Relaxed structures: Fr2N2Br

Films of Fr2N2Br with (010) faces were cut to different thicknesses. Each has the bulk's composition, and bare surfaces. Indices refer to the conventional cell of the ordered crystal (C2/m). The in-plane lattice was held at the bulk's, and all atoms relaxed.

Fr2N2Br (C2/m), relaxed in PBEsol (VASP):
{"group": "C2/m", "cell": {"a": 8.33, "b": 4.953, "c": 9.278, "beta": 112.85}, "sites": [["Br", "2a", 0, 0, 0], ["Fr", "4i", 0.2277, 0, 0.7378], ["N", "4i", 0.0459, 0.5, 0.4657]]}

The (010) surface of Fr2N2Br (C2/m), 5.0 Å film, relaxed in r2SCAN (VASP):
10
Lattice="9.4225 -0.0253 0 -3.2891 7.7995 0 0 0 15.4824" pbc="T T F"
Br -1.645 3.9 6.329
Fr 1.522 1.948 6.624
Fr 4.612 5.826 6.624
N 4.225 0.31 6.855
N 1.909 7.465 6.855
N 3.553 3.565 8.628
N 2.58 4.209 8.628
Fr 6.256 1.926 8.859
Fr -0.123 5.848 8.859
Br 0 0 9.153

The (010) surface of Fr2N2Br (C2/m), 5.0 Å film, relaxed in PBEsol (VASP):
10
Lattice="9.2803 -0.0076 0 -3.2251 7.6807 0 0 0 15.4824" pbc="T T F"
Br -1.613 3.84 6.354
Fr 1.491 1.921 6.662
Fr 4.564 5.752 6.662
N 4.152 0.319 6.873
N 1.904 7.354 6.873
N 3.516 3.514 8.609
N 2.539 4.159 8.609
Fr 6.177 1.912 8.821
Fr -0.122 5.761 8.821
Br 0 0 9.129

The (010) surface of Fr2N2Br (C2/m), 7.4 Å film, relaxed in r2SCAN (VASP):
15
Lattice="9.4225 -0.0253 0 -3.2891 7.7995 0 0 0 17.9647" pbc="T T F"
Br -1.645 3.9 6.298
N 4.247 0.326 6.71
Fr 1.583 2.207 6.652
Fr 4.551 5.567 6.652
N 1.886 7.448 6.71
Br 0 0 8.982
Fr 6.226 1.924 8.982
N 3.554 3.538 8.982
N 2.58 4.236 8.982
Fr -0.093 5.85 8.982
N 4.247 0.326 11.255
Fr 1.583 2.207 11.313
Fr 4.551 5.567 11.313
N 1.886 7.448 11.255
Br -1.645 3.9 11.667

The (010) surface of Fr2N2Br (C2/m), 7.4 Å film, relaxed in PBEsol (VASP):
15
Lattice="9.2803 -0.0076 0 -3.2251 7.6807 0 0 0 17.9647" pbc="T T F"
Br -1.613 3.84 6.339
Fr 1.556 2.179 6.705
Fr 4.5 5.494 6.705
N 4.173 0.335 6.782
N 1.882 7.338 6.782
Br 0 0 8.982
Fr 6.157 1.93 8.982
N 3.519 3.491 8.982
N 2.536 4.182 8.982
Fr -0.102 5.743 8.982
N 4.173 0.335 11.183
N 1.882 7.338 11.183
Fr 1.556 2.179 11.26
Fr 4.5 5.494 11.26
Br -1.613 3.84 11.626

The (010) surface of Fr2N2Br (C2/m), 9.9 Å film, relaxed in r2SCAN (VASP):
20
Lattice="9.4225 -0.0253 0 -3.2891 7.7995 0 0 0 20.4471" pbc="T T F"
Br -1.645 3.9 6.423
N 4.252 0.333 6.573
Fr 1.557 2.235 6.61
Fr 4.577 5.539 6.61
N 1.882 7.441 6.573
Br 0 0 8.85
Fr 6.165 1.798 9.023
N 3.543 3.536 8.989
N 2.591 4.238 8.989
Fr -0.031 5.976 9.023
Fr 1.613 2.076 11.424
Fr 4.52 5.698 11.424
N 4.235 0.338 11.458
N 1.898 7.436 11.458
Br -1.645 3.9 11.597
Fr 6.221 1.64 13.838
Fr -0.088 6.135 13.838
N 3.526 3.541 13.874
N 2.607 4.233 13.874
Br 0 0 14.025

The (010) surface of Fr2N2Br (C2/m), 9.9 Å film, relaxed in PBEsol (VASP):
20
Lattice="9.2803 -0.0076 0 -3.2251 7.6807 0 0 0 20.4471" pbc="T T F"
Br -1.613 3.84 6.494
N 4.179 0.342 6.649
N 1.876 7.331 6.649
Fr 1.525 2.207 6.694
Fr 4.531 5.466 6.694
Br 0 0 8.871
Fr 6.09 1.797 9.043
N 3.507 3.488 9.028
N 2.548 4.185 9.028
Fr -0.035 5.876 9.043
N 4.161 0.345 11.419
Fr 1.578 2.035 11.404
Fr 4.478 5.638 11.404
N 1.894 7.328 11.419
Br -1.613 3.84 11.576
Fr 6.143 1.626 13.753
N 3.489 3.491 13.798
N 2.566 4.182 13.798
Fr -0.088 6.047 13.753
Br 0 0 13.953
